Relaxed structures from a DFT study of IrH(PF3)4 adsorbed on Si-terminated IrSi(011) (axes b < a < c)

They can include metastable forms and reference structures, such as a clean host or a free molecule. Learned potentials proposed many of the starting structures, and made any amorphous part.

A slab (F12HIr49P4Si48), relaxed in rev-vdW-DF2 with the first 48 atoms held:
114
Lattice="13.176 0 0 -5.5698 11.9409 0 0 0 27.5" pbc="T T F"
Si 6.923 2.416 6
Si -0.296 2.818 6
Si 2.237 5.401 6
Si 8.194 5.803 6
Si -2.449 8.386 6
Si 3.507 8.788 6
Si 6.04 11.371 6
Si -1.179 11.774 6
Ir 0.398 0.6 6.788
Ir 4.62 2.107 6.788
Ir 8.888 3.585 6.788
Ir -0.066 5.092 6.788
Ir 4.201 6.571 6.788
Ir 8.423 8.078 6.788
Ir -0.485 9.556 6.788
Ir 3.737 11.063 6.788
Ir 6.696 0.194 7.05
Ir 10.963 1.672 7.05
Ir 2.009 3.179 7.05
Ir 6.277 4.657 7.05
Ir -2.677 6.164 7.05
Ir 1.59 7.643 7.05
Ir 5.812 9.15 7.05
Ir -3.096 10.628 7.05
Si 2.703 0.961 7.837
Si 8.66 1.364 7.837
Si 11.193 3.947 7.837
Si 3.973 4.349 7.837
Si 6.506 6.932 7.837
Si -0.713 7.334 7.837
Si 1.82 9.917 7.837
Si 7.777 10.319 7.837
Si 12.434 0.724 8.916
Si 5.215 1.126 8.916
Si 7.747 3.709 8.916
Si 0.528 4.111 8.916
Si 3.061 6.694 8.916
Si 9.018 7.096 8.916
Si -1.625 9.68 8.916
Si 4.331 10.082 8.916
Ir 10.131 0.415 9.704
Ir 1.222 1.894 9.704
Ir 5.444 3.401 9.704
Ir 9.712 4.879 9.704
Ir 0.758 6.386 9.704
Ir 5.025 7.864 9.704
Ir -3.929 9.371 9.704
Ir 0.339 10.849 9.704
Ir 7.512 1.492 9.896
Ir -1.369 2.975 9.877
Ir 2.836 4.49 9.911
Ir 7.12 5.961 9.903
Ir -1.849 7.47 9.908
Ir 2.428 8.954 9.916
Ir 6.638 10.46 9.905
Ir -2.258 11.932 9.911
Si 3.506 2.275 10.745
Si 9.502 2.658 10.692
Si 4.82 5.641 10.736
Si 7.321 8.24 10.733
Si -4.553 11.606 10.735
Si -1.192 5.252 10.762
Si 0.133 8.619 10.753
Si 2.636 11.226 10.758
Si 0.131 2.159 11.866
Si 6.131 2.492 11.869
Si 8.665 5.101 11.936
Si 1.453 5.492 11.893
Si 3.912 8.13 11.888
Si -3.209 8.463 11.885
Si -0.764 11.103 11.889
Si 5.237 11.481 11.917
Ir 10.982 1.895 12.451
Ir 6.87 0.286 12.564
Ir 2.17 3.287 12.603
Ir 6.311 4.838 12.556
Ir -2.515 6.25 12.605
Ir 1.615 7.83 12.608
Ir 5.978 9.253 12.572
Ir -3.072 10.811 12.589
Ir 8.369 2.861 12.706
Ir 4.205 1.356 12.805
Ir -0.508 4.311 12.808
Ir 3.703 5.877 12.803
Ir 8.015 7.313 12.787
Ir -0.984 8.864 12.818
Ir 3.336 10.324 12.819
Ir 7.495 11.854 12.784
Si 1.868 1.065 13.409
Si 4.432 3.643 13.409
Si -0.274 6.602 13.404
Si 5.683 7.034 13.393
Si 8.222 9.605 13.394
Si 0.997 10.031 13.431
Si 9.12 0.685 13.56
Si 10.347 3.958 13.722
F 11.17 1.001 15.581
H 8.399 3.96 15.597
P 9.459 1.35 15.735
F -0.008 2.87 15.791
F 7.775 1.483 15.937
F 8.956 6.869 15.887
F -1.833 6.737 16.125
Ir 9.883 3.705 16.213
P 10.048 5.933 16.502
P -1.125 3.222 16.828
F 9.475 0.326 16.966
F -0.376 4.41 17.55
F -0.861 2.108 17.895
F 9.935 6.428 17.996
P 8.874 3.446 18.24
F 7.652 4.399 18.491
F 8.237 2.107 18.722
F 9.716 3.787 19.526

A slab (F12HIr49P4Si48), relaxed in rev-vdW-DF2 with the first 48 atoms held:
114
Lattice="13.176 0 0 -5.5698 11.9409 0 0 0 27.5" pbc="T T F"
Si 6.923 2.416 6
Si -0.296 2.818 6
Si 2.237 5.401 6
Si 8.194 5.803 6
Si -2.449 8.386 6
Si 3.507 8.788 6
Si 6.04 11.371 6
Si -1.179 11.774 6
Ir 0.398 0.6 6.788
Ir 4.62 2.107 6.788
Ir 8.888 3.585 6.788
Ir -0.066 5.092 6.788
Ir 4.201 6.571 6.788
Ir 8.423 8.078 6.788
Ir -0.485 9.556 6.788
Ir 3.737 11.063 6.788
Ir 6.696 0.194 7.05
Ir 10.963 1.672 7.05
Ir 2.009 3.179 7.05
Ir 6.277 4.657 7.05
Ir -2.677 6.164 7.05
Ir 1.59 7.643 7.05
Ir 5.812 9.15 7.05
Ir -3.096 10.628 7.05
Si 2.703 0.961 7.837
Si 8.66 1.364 7.837
Si 11.193 3.947 7.837
Si 3.973 4.349 7.837
Si 6.506 6.932 7.837
Si -0.713 7.334 7.837
Si 1.82 9.917 7.837
Si 7.777 10.319 7.837
Si 12.434 0.724 8.916
Si 5.215 1.126 8.916
Si 7.747 3.709 8.916
Si 0.528 4.111 8.916
Si 3.061 6.694 8.916
Si 9.018 7.096 8.916
Si -1.625 9.68 8.916
Si 4.331 10.082 8.916
Ir 10.131 0.415 9.704
Ir 1.222 1.894 9.704
Ir 5.444 3.401 9.704
Ir 9.712 4.879 9.704
Ir 0.758 6.386 9.704
Ir 5.025 7.864 9.704
Ir -3.929 9.371 9.704
Ir 0.339 10.849 9.704
Ir 7.518 1.499 9.888
Ir -1.376 2.974 9.893
Ir 2.835 4.489 9.908
Ir 7.116 5.966 9.911
Ir -1.839 7.484 9.92
Ir 2.423 8.943 9.901
Ir 6.639 10.46 9.909
Ir -2.257 11.932 9.912
Si 3.507 2.273 10.736
Si 9.506 2.644 10.713
Si -1.171 5.253 10.735
Si 4.817 5.641 10.732
Si -4.556 11.609 10.739
Si 7.313 8.252 10.754
Si 0.136 8.627 10.777
Si 2.661 11.201 10.752
Si 0.109 2.15 11.876
Si 6.129 2.489 11.86
Si 8.602 5.143 11.879
Si 1.459 5.496 11.878
Si 3.919 8.133 11.868
Si -3.209 8.48 11.89
Si -0.744 11.078 11.917
Si 5.193 11.445 11.936
Ir 6.871 0.267 12.481
Ir 10.968 1.861 12.53
Ir 2.168 3.28 12.59
Ir 6.295 4.837 12.57
Ir -2.522 6.26 12.588
Ir 1.608 7.833 12.581
Ir 5.983 9.249 12.61
Ir -3.068 10.817 12.589
Ir 8.354 2.879 12.746
Ir 4.205 1.342 12.785
Ir -0.487 4.336 12.802
Ir 3.699 5.883 12.789
Ir 8.019 7.325 12.81
Ir 7.483 11.848 12.788
Ir -0.971 8.892 12.858
Ir 3.292 10.261 12.893
Si 1.859 1.064 13.406
Si 4.42 3.629 13.405
Si 10.344 4.022 13.4
Si -0.283 6.627 13.352
Si 5.682 7.029 13.397
Si 8.23 9.616 13.413
Si 9.057 0.701 13.535
Si 1.016 10.054 13.693
H 3.579 9.535 14.633
P 8.786 0.162 15.712
F 7.225 0.875 15.748
F 2.482 6.423 15.772
F 4.879 11.615 15.78
Ir 2.391 9.838 15.915
F 0.212 7.225 16.013
P 1.701 7.688 16.279
F -0.537 11.338 16.477
F 5.614 9.17 16.588
F 9.088 0.994 17.045
P 0.685 10.634 17.15
P 4.238 9.506 17.253
F 1.703 7.321 17.809
F -0.122 9.581 18
F 4.178 8.258 18.215
F 4.673 10.57 18.309
F 0.993 11.665 18.282

A slab (F12HIr49P4Si48), relaxed in rev-vdW-DF2 with the first 48 atoms held:
114
Lattice="13.176 0 0 -5.5698 11.9409 0 0 0 27.5" pbc="T T F"
Si 6.923 2.416 6
Si -0.296 2.818 6
Si 2.237 5.401 6
Si 8.194 5.803 6
Si -2.449 8.386 6
Si 3.507 8.788 6
Si 6.04 11.371 6
Si -1.179 11.774 6
Ir 0.398 0.6 6.788
Ir 4.62 2.107 6.788
Ir 8.888 3.585 6.788
Ir -0.066 5.092 6.788
Ir 4.201 6.571 6.788
Ir 8.423 8.078 6.788
Ir -0.485 9.556 6.788
Ir 3.737 11.063 6.788
Ir 6.696 0.194 7.05
Ir 10.963 1.672 7.05
Ir 2.009 3.179 7.05
Ir 6.277 4.657 7.05
Ir -2.677 6.164 7.05
Ir 1.59 7.643 7.05
Ir 5.812 9.15 7.05
Ir -3.096 10.628 7.05
Si 2.703 0.961 7.837
Si 8.66 1.364 7.837
Si 11.193 3.947 7.837
Si 3.973 4.349 7.837
Si 6.506 6.932 7.837
Si -0.713 7.334 7.837
Si 1.82 9.917 7.837
Si 7.777 10.319 7.837
Si 12.434 0.724 8.916
Si 5.215 1.126 8.916
Si 7.747 3.709 8.916
Si 0.528 4.111 8.916
Si 3.061 6.694 8.916
Si 9.018 7.096 8.916
Si -1.625 9.68 8.916
Si 4.331 10.082 8.916
Ir 10.131 0.415 9.704
Ir 1.222 1.894 9.704
Ir 5.444 3.401 9.704
Ir 9.712 4.879 9.704
Ir 0.758 6.386 9.704
Ir 5.025 7.864 9.704
Ir -3.929 9.371 9.704
Ir 0.339 10.849 9.704
Ir 7.525 1.505 9.913
Ir -1.376 2.978 9.912
Ir 2.839 4.49 9.912
Ir 7.114 5.963 9.913
Ir -1.848 7.475 9.911
Ir 2.427 8.949 9.913
Ir 6.641 10.461 9.909
Ir -2.258 11.935 9.91
Si 3.515 2.275 10.748
Si -1.171 5.259 10.749
Si 4.819 5.64 10.749
Si 7.318 8.247 10.741
Si -4.553 11.61 10.743
Si 9.507 2.653 10.75
Si 0.133 8.624 10.75
Si 2.631 11.23 10.751
Si 0.122 2.167 11.882
Si 6.155 2.518 11.884
Si 8.614 5.143 11.882
Si 1.467 5.506 11.884
Si 3.923 8.135 11.884
Si -3.218 8.488 11.884
Si -0.757 11.119 11.883
Si 5.267 11.474 11.883
Ir 6.864 0.307 12.603
Ir 10.995 1.872 12.598
Ir 2.177 3.292 12.599
Ir 6.307 4.856 12.596
Ir -2.51 6.276 12.594
Ir 1.621 7.844 12.602
Ir 5.983 9.26 12.589
Ir -3.066 10.826 12.584
Ir 4.214 1.366 12.813
Ir 8.39 2.904 12.817
Ir -0.472 4.354 12.817
Ir 3.702 5.891 12.815
Ir 8.018 7.333 12.799
Ir -0.984 8.876 12.816
Ir 3.332 10.324 12.818
Ir 7.504 11.858 12.806
Si 9.117 0.666 13.423
Si 1.878 1.076 13.404
Si 4.428 3.65 13.419
Si 10.37 4.063 13.421
Si -0.259 6.638 13.421
Si 5.681 7.051 13.413
Si 8.235 9.619 13.427
Si 0.995 10.036 13.424
H 8.479 9.483 15.634
F 6.12 11.499 16.111
F 7.847 6.376 16.2
F -3.008 6.83 16.289
F -1.77 10.419 16.252
F 5.247 9.313 16.365
F 2.365 0.343 16.511
P 8.847 7.276 17.022
P 6.354 10.229 17.012
P -3.011 10.839 17.123
Ir 8.429 9.451 17.3
F 8.975 6.36 18.302
F 5.542 10.691 18.285
F -2.245 11.264 18.437
P 8.359 9.41 19.545
F 7.24 8.567 20.253
F -3.573 8.861 20.328
F -5.01 10.76 20.321

A slab (F12HIr49P4Si48), relaxed in rev-vdW-DF2 with the first 48 atoms held:
114
Lattice="13.176 0 0 -5.5698 11.9409 0 0 0 27.5" pbc="T T F"
Si 6.923 2.416 6
Si -0.296 2.818 6
Si 2.237 5.401 6
Si 8.194 5.803 6
Si -2.449 8.386 6
Si 3.507 8.788 6
Si 6.04 11.371 6
Si -1.179 11.774 6
Ir 0.398 0.6 6.788
Ir 4.62 2.107 6.788
Ir 8.888 3.585 6.788
Ir -0.066 5.092 6.788
Ir 4.201 6.571 6.788
Ir 8.423 8.078 6.788
Ir -0.485 9.556 6.788
Ir 3.737 11.063 6.788
Ir 6.696 0.194 7.05
Ir 10.963 1.672 7.05
Ir 2.009 3.179 7.05
Ir 6.277 4.657 7.05
Ir -2.677 6.164 7.05
Ir 1.59 7.643 7.05
Ir 5.812 9.15 7.05
Ir -3.096 10.628 7.05
Si 2.703 0.961 7.837
Si 8.66 1.364 7.837
Si 11.193 3.947 7.837
Si 3.973 4.349 7.837
Si 6.506 6.932 7.837
Si -0.713 7.334 7.837
Si 1.82 9.917 7.837
Si 7.777 10.319 7.837
Si 12.434 0.724 8.916
Si 5.215 1.126 8.916
Si 7.747 3.709 8.916
Si 0.528 4.111 8.916
Si 3.061 6.694 8.916
Si 9.018 7.096 8.916
Si -1.625 9.68 8.916
Si 4.331 10.082 8.916
Ir 10.131 0.415 9.704
Ir 1.222 1.894 9.704
Ir 5.444 3.401 9.704
Ir 9.712 4.879 9.704
Ir 0.758 6.386 9.704
Ir 5.025 7.864 9.704
Ir -3.929 9.371 9.704
Ir 0.339 10.849 9.704
Ir 7.525 1.508 9.909
Ir -1.375 2.974 9.911
Ir 2.843 4.493 9.915
Ir 7.105 5.942 9.901
Ir -1.85 7.481 9.9
Ir 2.429 8.942 9.906
Ir 6.636 10.468 9.878
Ir -2.264 11.93 9.912
Si 3.511 2.273 10.747
Si 9.511 2.644 10.748
Si -1.162 5.257 10.733
Si 7.308 8.248 10.682
Si 0.129 8.624 10.74
Si 2.628 11.229 10.724
Si 4.814 5.645 10.78
Si -4.55 11.593 10.761
Si 0.122 2.148 11.891
Si 6.148 2.519 11.888
Si 8.594 5.106 11.864
Si 1.488 5.494 11.893
Si 3.958 8.093 11.934
Si -3.273 8.504 11.921
Si -0.787 11.111 11.885
Si 5.262 11.473 11.867
Ir -2.523 6.264 12.53
Ir 5.988 9.253 12.463
Ir 6.852 0.295 12.577
Ir 10.993 1.864 12.603
Ir 2.171 3.28 12.604
Ir 6.289 4.863 12.59
Ir 1.618 7.838 12.581
Ir -3.083 10.814 12.619
Ir 7.967 7.281 12.672
Ir 4.204 1.359 12.806
Ir 8.385 2.894 12.815
Ir -0.476 4.347 12.803
Ir 3.722 5.914 12.847
Ir -1.006 8.86 12.801
Ir 3.323 10.309 12.768
Ir 7.482 11.828 12.801
Si 9.106 0.648 13.399
Si 1.859 1.05 13.427
Si 4.425 3.643 13.392
Si 10.368 4.062 13.407
Si -0.269 6.63 13.394
Si 0.981 10.023 13.398
Si 8.17 9.574 13.561
Si 5.732 7.103 13.74
F 9.086 7.712 15.597
H 7.06 6.114 15.739
P 7.862 8.868 15.729
F 4.117 10.108 15.792
F 3.061 5.855 15.921
F 6.753 10.242 15.916
Ir 6.076 7.294 16.263
F 4.781 4.25 16.384
P 4.459 5.768 16.631
P 4.673 9.056 16.805
F 8.643 9.479 16.993
F 3.271 8.561 17.354
F 5.043 9.996 17.999
F 3.935 5.648 18.108
F 8.635 6.729 18.269
P 7.1 7.009 18.267
F 6.642 5.771 19.124
F 7.038 8.111 19.381
